Relaxed point defects in ScAgCs2I6 (I4/m)

Each is one defect in a periodic cell, named by the atoms that it adds and removes. Nearby atoms may have rearranged, and its site needn't be the most stable one. Unless it was free, the lattice is the bulk crystal's, which may come from another functional.

One interstitial H atom (Ag5Cs10HI30Sc5, charge +1), loosely relaxed in r2SCAN:
51
Lattice="0 0 -12.0556 12.4539 4.1513 -6.0278 4.1513 -12.4539 -6.0278" pbc="T T T"
Cs 12.488 -8.238 -21.241
H 7.692 -10.797 -18.068
I 5.986 -10.255 -18.066
Ag 8.491 -7.989 -18.068
I 10.859 -6.467 -18.097
I 14.795 -5.926 -18.113
Sc 12.514 -4.117 -18.088
I 10.199 -2.386 -18.066
I 14.286 -1.846 -18.085
Sc 12.398 3.928 -18.086
I 4.137 -4.189 -15.196
I 12.494 -4.137 -15.169
I 12.46 4.016 -15.188
Cs 8.298 -4.196 -15.058
I 8.289 -8.3 -14.967
Cs 4.161 -8.208 -14.986
Cs 12.442 -0.049 -15.042
Cs 12.477 -8.229 -14.928
I 8.194 0.041 -14.937
I 6.404 -10.5 -12.078
I 10.512 -10.208 -12.081
Sc 8.299 -8.333 -12.053
Ag 12.438 -4.172 -12.058
I 6.437 -2.247 -12.062
I 2.337 -1.778 -12.106
I 10.518 -1.791 -12.072
Sc 8.281 -0.063 -12.056
Ag 12.343 4.084 -12.054
I 6.154 -6.391 -12.034
I 14.618 -6.39 -12.03
I 10.253 -6.127 -12.045
Ag 4.147 -4.157 -12.044
I 5.711 1.785 -12.041
I 9.848 2.351 -12.048
I 8.201 0.026 -9.176
I 8.305 -8.333 -9.147
Cs 4.147 -8.218 -9.136
Cs 8.305 -4.188 -9.064
Cs 12.45 -0.031 -9.078
I 4.106 -4.153 -8.936
I 12.493 -4.107 -8.947
Cs 4.133 -0.102 -8.854
I 12.429 4.067 -8.932
I 6.317 -6.1 -6.077
I 2.252 -6.398 -6.043
Sc 4.096 -4.194 -6.033
I 1.888 -2.296 -6.012
I 6.035 -2.048 -6.032
Ag 8.232 -0.088 -6.019
I 10.583 1.784 -6.044
Cs 4.14 -0.085 -3.218

One interstitial H atom (Ag5Cs10HI30Sc5, charge -1), loosely relaxed in r2SCAN:
51
Lattice="0 0 -12.0556 12.4539 4.1513 -6.0278 4.1513 -12.4539 -6.0278" pbc="T T T"
Cs 12.476 -8.267 -21.122
I 10.651 -6.492 -18.067
Sc 12.421 -4.168 -18.053
I 10.124 -2.418 -18.089
I 14.142 -1.824 -18.084
I 5.982 -10.23 -17.975
Ag 8.256 -8.406 -18.044
I 14.698 -5.903 -18.013
Sc 12.565 3.792 -17.847
H 12.767 2.309 -16.888
I 4.221 -4.229 -15.23
Cs 8.312 -4.199 -15.157
I 12.402 -4.128 -15.161
Cs 4.108 -8.285 -15.085
Cs 12.358 0.173 -15.143
I 4.071 -12.216 -14.966
Cs 12.541 -8.271 -15.036
I 8.345 0.022 -14.99
I 8.252 -8.231 -14.944
I 2.707 -1.647 -12.37
I 6.678 -2.395 -12.167
I 10.478 -10.056 -12.071
I 10.016 -5.952 -12.062
I 10.708 -1.771 -12.074
Sc 8.346 -0.074 -12.071
I 6.056 1.713 -12.068
I 6.438 -10.487 -12.049
Sc 8.244 -8.238 -12.04
I 5.913 -6.498 -11.998
I 14.378 -6.5 -12.033
Ag 12.514 -4.262 -12.025
Ag 4.078 -4.138 -12.009
I 10.083 2.258 -12.034
Ag 12.435 4.111 -11.893
I 8.245 -0.104 -9.194
I 8.307 -8.238 -9.134
Cs 8.296 -4.133 -9.064
Cs 12.482 0.065 -9.071
I 4.152 -4.096 -8.954
Cs 4.064 0.066 -9.041
Cs 4.17 -8.452 -8.932
I 12.429 -4.16 -8.912
I 10.341 1.933 -6.333
I 2.389 -6.438 -6.07
I 6.469 -5.933 -6.131
I 1.913 -2.365 -6.052
Sc 4.166 -4.18 -6.05
I 5.942 -1.846 -6.04
Ag 8.266 -0.055 -6.029
Cs 4.244 0.19 -3.181
I 0.079 -0.032 -2.899

One interstitial H atom (Ag5Cs10HI30Sc5, atomic moments summing to 0.7 μB), loosely relaxed in r2SCAN:
51
Lattice="0 0 -12.0556 12.4539 4.1513 -6.0278 4.1513 -12.4539 -6.0278" pbc="T T T"
Cs 12.455 -8.321 -21.052
Sc 4.202 -12.423 -18.051
I 5.954 -10.122 -18.051
Ag 8.318 -8.288 -18.067
I 10.66 -6.434 -18.094
I 14.725 -5.933 -18.101
Sc 12.444 -4.14 -18.081
I 10.14 -2.4 -18.073
I 14.222 -1.852 -18.08
H 12.499 2.441 -17.313
I 4.17 -4.193 -15.183
I 12.459 -4.161 -15.178
I 4.192 -12.434 -15.106
Cs 4.134 -8.297 -15.064
Cs 12.447 -8.278 -15.087
Cs 8.292 -4.155 -15.083
I 8.298 -8.271 -14.955
I 8.327 0.005 -14.96
Cs 12.487 -0.045 -14.988
I 16.583 -8.305 -14.947
I 2.444 -1.733 -12.16
I 6.513 -10.562 -12.08
I 10.596 -10.079 -12.081
Sc 8.303 -8.287 -12.054
I 10.088 -6.014 -12.061
I 6.525 -2.276 -12.077
I 10.574 -1.821 -12.059
Sc 8.31 -0.001 -12.059
I 6.04 1.791 -12.054
Ag 4.148 -12.432 -12.003
I 14.292 -6.559 -12.004
I 6.014 -6.504 -12.031
Ag 4.164 -4.157 -11.996
Ag 12.466 -4.176 -12.028
I 10.119 2.257 -12.027
I 8.312 -8.313 -9.152
Cs 8.294 -4.15 -9.068
I 8.306 -0.008 -9.149
Cs 12.469 -0.034 -9.089
Cs 4.152 -8.309 -9.035
Cs 4.166 0.022 -9.04
I 4.124 -4.121 -8.932
I 12.443 -4.148 -8.933
I 6.423 -5.937 -6.09
Ag 8.262 -0.018 -6.053
I 2.347 -6.433 -6.044
Sc 4.148 -4.156 -6.016
I 1.898 -2.339 -5.986
I 5.952 -1.882 -6.024
I 10.622 1.757 -6.028
Cs 4.194 0.034 -3.073
